Relaxed structures from a DFT study of interstitial H in amorphous InGaZnO4

They can include metastable forms and reference structures, such as a clean host or a free molecule. Learned potentials proposed many of the starting structures, and made any amorphous part.

A periodic cell (24 Ga, 1 H, 24 In, 96 O and 24 Zn atoms, charge +1), relaxed in r2SCAN:
169
Lattice="12.855 0 0 0 12.855 0 0 0 12.855" pbc="T T T"
O 6.543 10.137 0.004
O 5.57 7.508 0.184
O 11.476 8.635 0.252
In 2.768 8.017 0.357
O 8.323 7.439 0.463
O 2.966 10.04 0.746
O 1.142 6.823 0.813
Zn 4.789 10.812 0.935
O 0.237 11.015 1.022
In 7.947 11.545 0.99
Ga 5.832 0.759 1.19
Zn 7.936 3.381 1.209
O 0.922 4.083 1.156
Zn 11.279 10.452 1.169
Ga 6.695 8.536 1.329
In 5.056 5.823 1.38
O 11.089 6.069 1.407
Zn 0.665 0.388 1.541
Ga 10.265 1.042 1.528
Zn 2.537 2.816 1.521
In 11.648 4.148 1.515
Zn 12.368 7.443 1.68
O 9.858 2.872 1.762
O 4.286 1.663 1.855
Zn 9.346 6.606 1.933
O 6.604 4.586 1.969
Ga 2.013 5.595 1.952
O 3.441 7.015 2.086
O 8.038 9.697 2.075
O 6.154 12.045 2.124
O 2.283 12.231 2.135
O 6.913 1.962 2.197
O 3.536 4.395 2.154
O 5.325 9.49 2.322
O 11.79 0.542 2.397
O 9.052 12.813 2.446
In 1.473 10.453 2.763
O 1.53 1.816 2.916
O 6.342 7.104 2.856
In 5.302 3.174 3.021
O 10.61 10.487 3.018
O 0.357 8.531 3.096
In 3.211 0.644 3.449
O 8.908 5.179 3.351
O 9.948 7.782 3.414
Zn 4.598 8.113 3.505
Ga 9.155 9.414 3.48
O 11.793 3.83 3.614
Zn 7.844 0.961 3.657
Ga 7.103 5.622 3.734
O 1.293 5.984 3.662
In 6.165 10.805 3.801
Zn 10.806 12.345 3.845
Zn 9.892 3.115 3.931
O 2.788 9.259 3.878
Zn 11.872 9.417 4.155
Ga 1.753 7.74 4.27
O 0.065 11.143 4.288
In 0.023 1.894 4.362
O 4.292 11.996 4.502
O 4.362 2.04 4.635
O 5.848 4.533 4.573
Ga 0.114 4.92 4.602
O 10.872 1.418 4.733
O 8.243 2.541 4.749
H 3.608 6.027 4.684
In 9.912 6.284 4.879
O 3.587 6.96 4.948
O 8.037 9.852 4.876
O 6.981 12.557 4.957
O 5.366 9.364 5.151
Zn 3.65 10.319 5.305
O 0.997 3.534 5.386
O 7.819 6.62 5.425
O 11.893 6.074 5.508
In 5.237 0.498 5.844
O 0.891 0.643 5.845
O 10.988 8.901 5.78
O 9.998 11.892 5.805
Zn 4.743 3.653 5.892
Ga 0.662 11.712 5.914
O 1.248 8.095 6.051
Zn 8.116 11.495 6.101
In 6.974 8.476 6.183
O 2.219 10.926 6.456
Zn 10.488 0.92 6.561
O 9.641 4.944 6.576
Zn 12.322 7.695 6.609
In 7.788 2.798 6.709
O 3.469 4.755 6.738
Ga 10.7 10.448 6.699
O 5.715 2.291 6.98
Ga 1.89 3.817 6.994
In 3.952 6.794 7.104
Ga 8.054 5.784 7.18
Ga 1.988 9.295 7.254
O 12.328 11.109 7.257
O 6.001 6.942 7.353
O 8.707 1.076 7.477
O 3.849 9.027 7.517
O 7.175 10.324 7.521
Zn 11.395 5.208 7.553
O 11.78 1.786 7.71
O 4.668 12.637 7.707
Zn 0.811 1.157 7.788
O 2.45 2.267 7.842
O 0.55 4.766 7.808
O 7.455 4.291 8.139
O 8.441 7.36 8.082
O 11.69 7.054 8.266
O 9.866 10.083 8.293
In 5.144 10.668 8.279
In 4.368 1.853 8.601
O 2.641 6.954 8.701
O 1.218 9.387 8.897
Zn 6.809 7.321 9.146
In 10.112 8.053 9.137
Ga 8.288 10.626 9.201
O 0.986 12.604 9.222
Ga 8.626 1.057 9.304
Ga 11.469 2.684 9.256
In 12.545 10.748 9.321
O 11.236 4.508 9.437
In 1.074 5.87 9.447
Zn 2.747 12.056 9.61
O 6.966 1.657 9.889
O 4.765 3.471 9.917
In 3.034 8.668 9.901
O 3.827 10.574 9.918
O 6.545 11.19 9.9
O 9.867 2.162 10.025
O 9.026 12.228 10.028
O 5.432 8.232 10.126
In 6.831 3.821 10.191
O 4.076 0.637 10.312
O 0.076 2.169 10.254
O 8.38 9.147 10.409
O 11.402 9.22 10.422
O 6.745 5.932 10.597
O 1.917 4.488 10.802
O 11.873 12.01 10.906
In 6.08 0.028 11.019
Ga 0.32 0.476 11.009
Ga 11.19 5.474 11.012
O 12.701 6.571 11.004
O 9.827 6.728 11.02
Zn 6.379 9.563 11.105
Ga 3.608 3.96 11.271
Ga 5.134 6.757 11.388
O 3.313 7.27 11.391
Ga 10.165 12.268 11.517
Ga 12.557 8.326 11.578
O 1.296 9.238 11.644
O 1.94 12.316 11.669
Zn 9.781 2.765 11.866
Ga 3.279 0.725 12.039
In 0.674 3.284 11.983
Zn 8.195 5.963 11.961
O 8.171 3.935 12.071
In 9.566 8.743 12.134
O 11.397 4 12.182
O 4.699 5.065 12.227
O 2.927 2.502 12.335
O 10.117 0.93 12.553
Ga 1.573 10.786 12.637
O 7.208 0.403 12.72
O 0.379 1.317 12.713
O 9.727 10.895 12.739
O 4.66 12.633 12.762

A periodic cell (24 Ga, 1 H, 24 In, 96 O and 24 Zn atoms, charge +1), relaxed in HSE06:
169
Lattice="12.855 0 0 0 12.855 0 0 0 12.855" pbc="T T T"
O 5.612 7.478 0.187
O 11.464 8.629 0.222
O 8.343 7.406 0.448
In 2.747 8.019 0.35
O 2.99 10.028 0.723
O 1.151 6.818 0.821
Zn 4.803 10.79 0.917
O 0.244 10.965 1.028
In 7.936 11.527 0.98
Ga 5.833 0.744 1.192
Zn 7.933 3.378 1.214
O 0.92 4.08 1.156
Zn 11.265 10.464 1.153
Ga 6.699 8.528 1.322
In 5.062 5.817 1.378
Ga 10.229 1.016 1.508
Zn 2.531 2.822 1.532
In 11.651 4.144 1.522
O 11.108 6.059 1.49
Zn 0.648 0.398 1.554
Zn 12.377 7.452 1.661
O 9.874 2.858 1.768
O 4.283 1.651 1.861
Zn 9.355 6.619 1.947
O 6.583 4.569 1.972
Ga 2.025 5.599 1.956
O 8.089 9.653 1.991
O 3.454 7.01 2.053
O 6.149 12.029 2.123
O 6.897 1.955 2.197
O 3.537 4.395 2.164
O 2.244 12.219 2.163
O 11.747 0.464 2.324
O 5.358 9.484 2.327
O 9.011 12.804 2.415
In 1.415 10.462 2.789
O 1.525 1.807 2.937
O 6.329 7.082 2.87
In 5.297 3.162 3.017
O 10.591 10.481 3.007
O 0.333 8.538 3.113
In 3.214 0.635 3.429
O 8.89 5.197 3.35
O 9.926 7.798 3.446
Zn 4.584 8.11 3.484
Ga 9.126 9.424 3.457
O 11.823 3.814 3.617
Zn 7.833 0.941 3.651
Ga 7.096 5.609 3.739
O 1.305 5.995 3.66
In 6.116 10.822 3.812
Zn 10.899 12.319 3.846
Zn 9.951 3.044 3.937
O 2.755 9.266 3.852
Zn 11.822 9.4 4.148
Ga 1.727 7.757 4.281
O 0.01 11.167 4.311
In 0.088 1.927 4.432
O 4.27 12.002 4.501
O 4.35 2.03 4.628
O 5.895 4.472 4.58
Ga 0.111 4.944 4.588
O 10.963 1.38 4.73
H 3.546 6.044 4.694
O 8.309 2.488 4.771
O 7.978 9.858 4.826
In 9.907 6.273 4.864
O 3.558 6.975 4.946
O 6.941 12.562 4.967
O 5.336 9.364 5.136
Zn 3.617 10.315 5.284
O 0.999 3.582 5.416
O 11.894 6.106 5.466
O 7.825 6.617 5.458
In 5.203 0.5 5.844
O 10.991 8.936 5.801
O 9.977 11.891 5.819
O 0.923 0.642 5.876
Zn 4.732 3.657 5.885
Ga 0.637 11.722 5.933
O 1.244 8.105 6.066
Zn 8.097 11.478 6.073
In 6.938 8.47 6.152
O 2.186 10.914 6.431
Zn 10.489 0.925 6.558
O 9.694 4.957 6.566
Zn 12.304 7.704 6.604
In 7.752 2.772 6.692
O 3.473 4.783 6.728
Ga 10.693 10.468 6.722
O 5.691 2.284 6.982
Ga 1.899 3.858 7.018
In 3.931 6.824 7.09
Ga 8.13 5.768 7.187
O 5.954 6.998 7.331
Ga 1.984 9.305 7.266
O 12.309 11.145 7.291
O 8.716 1.108 7.484
O 3.84 9.056 7.512
O 7.148 10.31 7.506
Zn 11.418 5.236 7.578
O 11.792 1.799 7.71
O 4.651 12.639 7.7
Zn 0.823 1.169 7.814
O 0.582 4.815 7.845
O 2.454 2.305 7.857
O 7.468 4.279 8.105
O 8.429 7.316 8.134
O 11.645 7.084 8.253
O 9.819 10.067 8.275
In 5.148 10.681 8.267
In 4.355 1.853 8.606
O 2.66 6.974 8.71
O 1.251 9.424 8.916
Zn 6.758 7.269 9.117
In 10.092 8.07 9.144
Ga 8.283 10.632 9.201
O 1.006 12.613 9.244
Ga 8.639 1.066 9.304
Ga 11.475 2.684 9.257
In 12.573 10.765 9.336
O 11.237 4.502 9.437
In 1.142 5.87 9.492
Zn 2.765 12.05 9.637
O 6.985 1.659 9.901
O 4.776 3.45 9.93
In 3.066 8.678 9.9
O 3.856 10.57 9.91
O 6.552 11.207 9.889
O 9.878 2.167 10.02
O 9.037 12.234 10.012
O 5.439 8.214 10.141
In 6.838 3.81 10.17
O 4.09 0.64 10.315
O 0.071 2.172 10.27
O 8.398 9.172 10.431
O 11.422 9.242 10.381
O 6.73 5.897 10.587
O 1.934 4.472 10.825
O 11.878 12.024 10.904
In 6.087 0.033 11.018
Ga 0.329 0.479 11.018
Ga 11.211 5.487 10.991
O 12.716 6.588 10.98
O 9.848 6.736 11.017
Zn 6.399 9.563 11.084
Ga 3.626 3.941 11.288
Ga 5.136 6.754 11.399
O 3.323 7.295 11.398
Ga 12.548 8.347 11.547
Ga 10.165 12.27 11.505
O 1.29 9.239 11.657
O 1.951 12.309 11.683
Zn 9.796 2.778 11.857
Zn 8.204 5.952 11.93
Ga 3.285 0.723 12.041
In 0.673 3.284 11.991
O 8.173 3.925 12.065
O 11.413 4.027 12.187
O 4.681 5.075 12.235
In 9.55 8.737 12.154
O 2.946 2.495 12.344
O 10.105 0.934 12.533
O 7.199 0.378 12.719
O 0.419 1.323 12.711
Ga 1.587 10.78 12.653
O 9.724 10.9 12.722
O 6.532 10.13 12.846
O 4.668 12.643 12.758

A periodic cell (24 Ga, 24 In, 96 O and 24 Zn atoms), relaxed in r2SCAN:
168
Lattice="12.855 0 0 0 12.855 0 0 0 12.855" pbc="T T T"
O 6.539 10.123 0.025
O 5.608 7.497 0.196
In 2.747 8.022 0.315
O 11.48 8.621 0.273
O 8.35 7.408 0.469
O 3.012 10.042 0.721
O 1.141 6.811 0.789
Zn 4.81 10.778 0.97
O 0.247 11.012 1.013
In 7.954 11.528 0.988
O 0.949 4.083 1.147
Ga 5.845 0.75 1.192
Zn 7.958 3.378 1.225
Zn 11.289 10.452 1.167
In 5.065 5.831 1.405
O 11.132 6.066 1.448
Ga 6.713 8.516 1.362
Zn 0.675 0.413 1.528
Ga 10.262 1.018 1.52
Zn 2.557 2.836 1.526
In 11.684 4.144 1.518
Zn 12.409 7.443 1.727
O 9.889 2.862 1.765
O 4.304 1.667 1.855
Zn 9.383 6.604 1.942
O 6.613 4.577 1.981
Ga 2.041 5.623 1.971
O 3.442 7.032 2.041
O 8.102 9.658 2.032
O 6.143 12.021 2.119
O 2.273 12.246 2.123
O 6.931 1.949 2.203
O 3.561 4.399 2.168
O 11.791 0.496 2.346
O 5.364 9.451 2.393
O 9.042 12.793 2.417
In 1.435 10.478 2.773
O 1.538 1.832 2.92
O 6.364 7.079 2.875
In 5.326 3.172 3.033
O 10.64 10.479 3.021
O 0.392 8.55 3.112
In 3.218 0.653 3.436
O 8.94 5.18 3.352
O 9.977 7.784 3.428
Ga 9.179 9.418 3.477
O 11.835 3.826 3.626
O 1.246 6.027 3.627
Zn 4.608 8.064 3.578
Zn 7.887 0.947 3.652
Ga 7.139 5.609 3.749
In 6.16 10.828 3.831
Zn 9.966 3.089 3.925
O 2.782 9.364 3.858
Zn 10.961 12.311 3.865
Zn 11.892 9.38 4.168
Ga 1.894 7.738 4.322
O 0.019 11.191 4.32
In 0.093 1.925 4.417
O 4.297 12.043 4.503
O 4.348 2.071 4.631
O 6.042 4.406 4.644
Ga 0.144 4.948 4.606
O 10.963 1.379 4.725
O 8.359 2.482 4.756
In 9.93 6.283 4.888
O 3.58 7.09 4.93
O 8.048 9.865 4.856
O 6.992 12.578 4.959
O 5.398 9.496 5.272
Zn 3.641 10.355 5.293
O 1.027 3.573 5.422
O 7.841 6.651 5.421
O 11.902 6.056 5.55
In 5.248 0.538 5.838
O 10.982 8.912 5.789
O 10.013 11.899 5.827
O 0.952 0.649 5.872
Zn 4.727 3.705 5.866
Ga 0.678 11.721 5.943
O 1.221 8.171 6.055
Zn 8.133 11.508 6.091
In 6.994 8.502 6.202
Zn 10.481 0.937 6.547
O 2.237 10.947 6.482
O 9.627 4.947 6.577
Zn 12.328 7.711 6.62
In 7.78 2.847 6.665
Ga 10.717 10.457 6.717
O 3.507 4.721 6.845
In 3.937 6.802 6.936
O 5.72 2.318 6.97
Ga 1.907 3.834 7.043
Ga 8.046 5.806 7.173
O 5.995 6.95 7.324
Ga 2.016 9.306 7.275
O 12.347 11.11 7.282
O 8.712 1.129 7.465
O 7.226 10.358 7.535
Zn 11.407 5.225 7.56
O 3.877 9.075 7.596
O 11.792 1.791 7.699
O 4.7 12.671 7.704
Zn 0.823 1.159 7.815
O 2.448 2.27 7.881
O 0.562 4.771 7.867
O 7.456 4.309 8.136
O 8.427 7.381 8.088
O 11.665 7.072 8.261
O 9.901 10.087 8.317
In 5.171 10.709 8.264
In 4.381 1.873 8.597
O 2.684 6.972 8.624
O 1.272 9.406 8.935
Zn 6.769 7.288 9.118
Ga 11.473 2.69 9.243
In 10.104 8.061 9.156
Ga 8.313 10.639 9.206
O 1.003 12.603 9.237
Ga 8.634 1.073 9.287
In 12.566 10.728 9.345
O 11.184 4.503 9.418
In 1.166 5.907 9.463
Zn 2.759 12.039 9.632
In 3.162 8.662 9.832
O 6.98 1.661 9.894
O 4.79 3.467 9.937
O 6.571 11.199 9.908
O 9.885 2.153 10.027
O 3.886 10.602 9.954
O 9.047 12.244 10.011
O 5.463 8.232 10.15
O 0.084 2.181 10.243
In 6.854 3.821 10.183
O 4.084 0.65 10.311
O 8.406 9.168 10.43
O 11.424 9.211 10.442
O 6.759 5.926 10.598
O 1.954 4.493 10.807
O 11.884 12.017 10.905
In 6.081 0.033 11.019
Ga 0.329 0.484 11.004
Ga 11.211 5.477 10.984
O 12.724 6.569 10.983
O 9.845 6.728 11.022
Zn 6.409 9.576 11.112
Ga 3.639 3.957 11.289
Ga 5.156 6.75 11.408
O 3.333 7.264 11.356
Ga 10.173 12.276 11.508
Ga 12.572 8.313 11.605
O 1.302 9.227 11.687
O 1.949 12.324 11.678
Zn 9.805 2.773 11.863
Ga 3.294 0.728 12.04
In 0.691 3.298 11.974
Zn 8.214 5.954 11.962
O 8.189 3.93 12.079
O 11.417 4.015 12.174
O 4.717 5.066 12.249
In 9.579 8.738 12.158
O 2.942 2.505 12.342
O 10.123 0.938 12.542
Ga 1.602 10.79 12.648
O 7.219 0.389 12.72
O 0.387 1.335 12.7
O 9.741 10.901 12.729
O 4.674 12.641 12.763

A periodic cell (24 Ga, 1 H, 24 In, 96 O and 24 Zn atoms, charge -1), relaxed in r2SCAN:
169
Lattice="12.855 0 0 0 12.855 0 0 0 12.855" pbc="T T T"
O 5.494 7.511 0.179
O 11.279 8.675 0.349
O 0.877 7.808 0.424
O 8.289 7.459 0.452
O 3.047 9.995 0.516
In 2.892 7.915 0.573
O 0.848 4.01 0.942
Zn 4.798 10.792 0.855
In 7.948 11.552 0.918
O 0.239 10.967 0.99
Ga 5.867 0.756 1.091
Zn 11.242 10.497 1.124
Zn 8.025 3.366 1.152
In 5.167 5.765 1.317
Ga 6.701 8.532 1.292
Ga 10.291 1.031 1.441
Zn 0.703 0.492 1.457
Zn 2.47 3.115 1.543
In 11.717 4.151 1.462
O 11.177 6.082 1.482
O 4.363 1.667 1.744
O 9.924 2.873 1.728
Zn 12.389 7.494 1.748
Zn 9.415 6.665 1.883
O 6.731 4.569 1.963
O 6.135 12.032 2.03
O 7.016 1.913 2.107
O 7.973 9.755 2.117
O 2.249 12.236 2.059
O 3.55 6.896 2.237
O 11.811 0.484 2.264
O 3.867 4.315 2.262
O 5.301 9.449 2.268
O 9.067 12.798 2.331
O 6.384 7.057 2.849
In 1.347 10.517 2.77
O 1.589 1.876 2.886
In 5.486 3.082 3.019
O 10.613 10.536 3.006
O 0.312 8.564 3.191
In 3.295 0.647 3.283
O 9.002 5.217 3.332
O 9.966 7.844 3.394
Ga 9.159 9.469 3.46
Zn 7.939 0.912 3.595
O 11.866 3.839 3.597
Ga 3.119 5.496 3.605
Zn 4.681 8.104 3.567
Ga 7.195 5.6 3.724
O 1.314 6.045 3.677
In 6.2 10.801 3.71
O 2.747 9.354 3.791
Zn 10.997 12.354 3.825
Zn 9.991 3.121 3.861
Zn 11.803 9.438 4.194
Ga 1.76 7.832 4.289
O 12.838 11.224 4.337
In 0.133 1.953 4.404
O 4.321 11.995 4.415
O 4.426 1.981 4.532
H 3.292 4.286 4.625
Ga 0.12 4.981 4.592
O 10.989 1.381 4.655
O 8.395 2.458 4.678
O 6.173 4.344 4.683
In 9.944 6.348 4.861
O 3.553 6.963 4.853
O 8.07 9.872 4.88
O 6.999 12.556 4.884
O 5.409 9.383 5.068
Zn 3.666 10.337 5.229
O 7.852 6.665 5.406
O 0.979 3.612 5.459
O 11.909 6.143 5.495
In 5.245 0.489 5.788
Zn 4.614 3.73 5.757
O 10.974 8.949 5.835
O 0.888 0.674 5.901
O 10.016 11.925 5.863
Ga 0.62 11.751 5.986
O 1.261 8.123 6.053
Zn 8.135 11.52 6.06
In 6.986 8.508 6.167
O 2.223 10.978 6.384
Zn 10.425 0.996 6.474
In 7.657 2.902 6.519
O 9.66 4.984 6.534
Zn 12.344 7.76 6.641
Ga 10.727 10.5 6.784
O 5.632 2.339 6.887
O 3.539 4.731 7.001
In 3.909 6.822 6.986
Ga 1.895 3.877 7.074
Ga 8.089 5.814 7.152
Ga 2.035 9.354 7.189
O 5.961 7.002 7.287
O 3.884 9.091 7.333
O 8.631 1.196 7.357
O 12.364 11.091 7.363
Zn 11.411 5.248 7.523
O 7.152 10.362 7.481
O 11.729 1.844 7.632
O 4.695 12.669 7.663
Zn 0.751 1.183 7.842
O 0.564 4.883 7.827
O 2.395 2.283 7.874
O 7.431 4.323 8.064
O 8.395 7.377 8.092
O 11.633 7.083 8.238
In 5.101 10.68 8.21
O 9.821 10.074 8.314
In 4.353 1.913 8.542
O 1.163 9.211 8.745
O 2.784 6.981 8.751
Zn 6.707 7.309 9.093
In 10.083 8.062 9.143
Ga 8.559 1.11 9.173
Ga 11.396 2.71 9.187
Ga 8.233 10.642 9.163
O 0.975 12.591 9.233
O 11.145 4.522 9.364
In 1.137 5.982 9.458
In 12.641 10.589 9.503
Zn 2.747 12.135 9.65
O 6.91 1.693 9.797
O 3.753 10.584 9.806
O 4.759 3.488 9.905
O 6.474 11.181 9.861
O 8.931 12.282 9.939
O 9.805 2.169 9.951
In 2.905 8.726 9.963
In 6.814 3.857 10.118
O 5.352 8.242 10.114
O 0.018 2.162 10.153
O 4.057 0.702 10.274
O 8.305 9.172 10.384
O 11.333 9.119 10.54
O 6.678 5.957 10.573
O 1.909 4.472 10.7
O 11.788 12.045 10.82
In 6.056 0.059 10.928
Ga 11.178 5.513 10.928
Ga 0.277 0.463 10.953
O 12.681 6.601 10.963
O 9.763 6.71 10.984
Zn 6.351 9.558 11.062
Ga 3.577 3.962 11.236
O 1.032 9.691 11.232
Ga 5.029 6.794 11.351
Ga 10.093 12.334 11.422
O 3.207 7.347 11.468
O 1.953 12.389 11.69
Zn 9.766 2.817 11.781
Ga 12.647 8.327 11.823
In 0.623 3.274 11.87
Zn 8.153 5.988 11.918
Ga 3.29 0.782 12.048
O 8.129 3.953 12.013
In 9.565 8.782 12.05
O 11.325 4.049 12.105
O 4.631 5.107 12.194
O 2.916 2.547 12.335
O 10.068 0.989 12.471
O 7.214 0.396 12.616
O 0.281 1.314 12.622
Ga 1.59 10.795 12.598
O 9.69 10.966 12.66
O 4.677 12.624 12.672
O 6.568 10.094 12.826

A periodic cell (24 Ga, 1 H, 24 In, 96 O and 24 Zn atoms, charge -1), relaxed in HSE06:
169
Lattice="12.855 0 0 0 12.855 0 0 0 12.855" pbc="T T T"
O 5.533 7.488 0.184
O 11.281 8.677 0.333
O 8.308 7.443 0.429
O 0.868 7.768 0.398
O 3.056 9.974 0.513
In 2.863 7.906 0.566
Zn 4.808 10.771 0.843
O 0.821 3.984 0.941
In 7.942 11.536 0.909
O 0.254 10.917 1.002
Ga 5.868 0.74 1.106
Zn 11.238 10.508 1.119
Zn 8.01 3.366 1.156
In 5.165 5.765 1.323
Ga 6.715 8.537 1.268
Ga 10.253 1.017 1.419
Zn 0.684 0.502 1.472
In 11.703 4.154 1.464
O 11.183 6.078 1.543
Zn 2.451 3.121 1.553
O 9.928 2.864 1.728
Zn 12.396 7.501 1.74
O 4.362 1.648 1.76
Zn 9.418 6.685 1.891
O 6.704 4.556 1.969
O 8.036 9.712 2.029
O 6.145 12.016 2.037
O 6.992 1.917 2.118
O 2.221 12.238 2.086
O 11.765 0.408 2.189
O 3.55 6.9 2.216
O 3.855 4.321 2.263
O 5.343 9.451 2.274
O 9.028 12.803 2.312
In 1.325 10.526 2.793
O 1.576 1.87 2.908
O 6.367 7.032 2.868
In 5.458 3.08 3.015
O 10.598 10.536 3.006
O 0.307 8.572 3.198
In 3.287 0.647 3.28
O 8.98 5.234 3.326
O 9.948 7.855 3.422
Ga 9.139 9.476 3.44
Zn 7.916 0.91 3.596
O 11.882 3.83 3.596
Ga 3.115 5.513 3.6
Zn 4.684 8.104 3.551
Ga 7.183 5.584 3.728
O 1.316 6.058 3.671
In 6.155 10.823 3.728
O 2.732 9.36 3.778
Zn 11.037 12.349 3.807
Zn 10.031 3.064 3.866
Zn 11.78 9.438 4.182
Ga 1.753 7.843 4.295
O 12.826 11.238 4.35
O 4.301 12.004 4.417
In 0.177 1.98 4.464
O 4.411 1.978 4.533
O 11.053 1.359 4.649
H 3.285 4.294 4.615
Ga 0.115 5 4.574
O 8.439 2.425 4.708
O 6.189 4.307 4.682
In 9.936 6.331 4.846
O 3.539 6.976 4.845
O 8.015 9.882 4.829
O 6.965 12.566 4.9
O 5.388 9.387 5.062
Zn 3.643 10.335 5.222
O 7.858 6.659 5.438
O 0.976 3.653 5.477
O 11.905 6.165 5.458
In 5.214 0.496 5.789
Zn 4.627 3.744 5.767
O 10.981 8.991 5.84
O 0.91 0.674 5.925
O 9.992 11.928 5.887
Zn 8.116 11.506 6.042
Ga 0.605 11.758 6.001
O 1.262 8.128 6.062
In 6.96 8.502 6.14
O 2.197 10.972 6.369
Zn 10.424 0.999 6.469
In 7.637 2.88 6.515
O 9.703 4.988 6.524
Zn 12.326 7.771 6.62
Ga 10.726 10.52 6.802
O 5.619 2.33 6.899
O 3.54 4.764 6.986
In 3.889 6.851 6.973
Ga 1.906 3.909 7.083
Ga 8.157 5.799 7.164
Ga 2.027 9.364 7.196
O 5.919 7.054 7.269
O 3.873 9.12 7.327
O 8.636 1.221 7.37
O 12.355 11.116 7.389
Zn 11.437 5.272 7.535
O 7.137 10.345 7.473
O 11.74 1.849 7.628
O 4.684 12.668 7.655
Zn 0.765 1.19 7.863
O 2.403 2.313 7.879
O 0.592 4.914 7.855
O 7.444 4.315 8.041
O 8.384 7.338 8.135
O 11.59 7.112 8.211
In 5.105 10.689 8.202
O 9.797 10.064 8.304
In 4.34 1.906 8.55
O 2.788 7.004 8.75
O 1.19 9.251 8.765
Zn 6.667 7.263 9.068
In 10.069 8.073 9.146
Ga 8.569 1.115 9.179
Ga 11.401 2.709 9.18
Ga 8.234 10.646 9.161
O 0.996 12.598 9.254
O 11.152 4.517 9.356
In 1.196 5.966 9.492
In 12.649 10.592 9.521
Zn 2.761 12.118 9.686
O 6.929 1.693 9.82
O 3.779 10.571 9.803
O 6.483 11.2 9.85
O 9.815 2.177 9.943
O 4.765 3.467 9.917
O 8.945 12.286 9.926
In 2.922 8.731 9.965
In 6.816 3.846 10.103
O 5.365 8.224 10.129
O 0.01 2.163 10.163
O 4.073 0.699 10.282
O 8.322 9.195 10.399
O 11.339 9.123 10.527
O 6.667 5.923 10.563
O 1.924 4.455 10.73
O 11.795 12.051 10.817
In 6.064 0.061 10.936
Ga 11.194 5.52 10.902
O 12.693 6.608 10.926
Ga 0.287 0.461 10.952
O 9.782 6.713 10.975
Zn 6.369 9.561 11.039
O 1.033 9.69 11.244
Ga 3.595 3.944 11.258
Ga 5.039 6.793 11.365
Ga 10.097 12.334 11.414
O 3.222 7.364 11.473
O 1.971 12.375 11.704
Zn 9.774 2.83 11.768
Ga 12.644 8.328 11.808
In 0.616 3.269 11.873
Zn 8.163 5.982 11.888
O 8.129 3.946 12.01
Ga 3.297 0.776 12.056
O 11.334 4.07 12.101
In 9.57 8.781 12.053
O 4.621 5.115 12.204
O 2.938 2.538 12.351
O 10.059 0.994 12.45
O 7.205 0.378 12.626
O 0.324 1.311 12.611
Ga 1.6 10.784 12.612
O 9.691 10.974 12.65
O 4.685 12.629 12.677
O 6.554 10.096 12.81
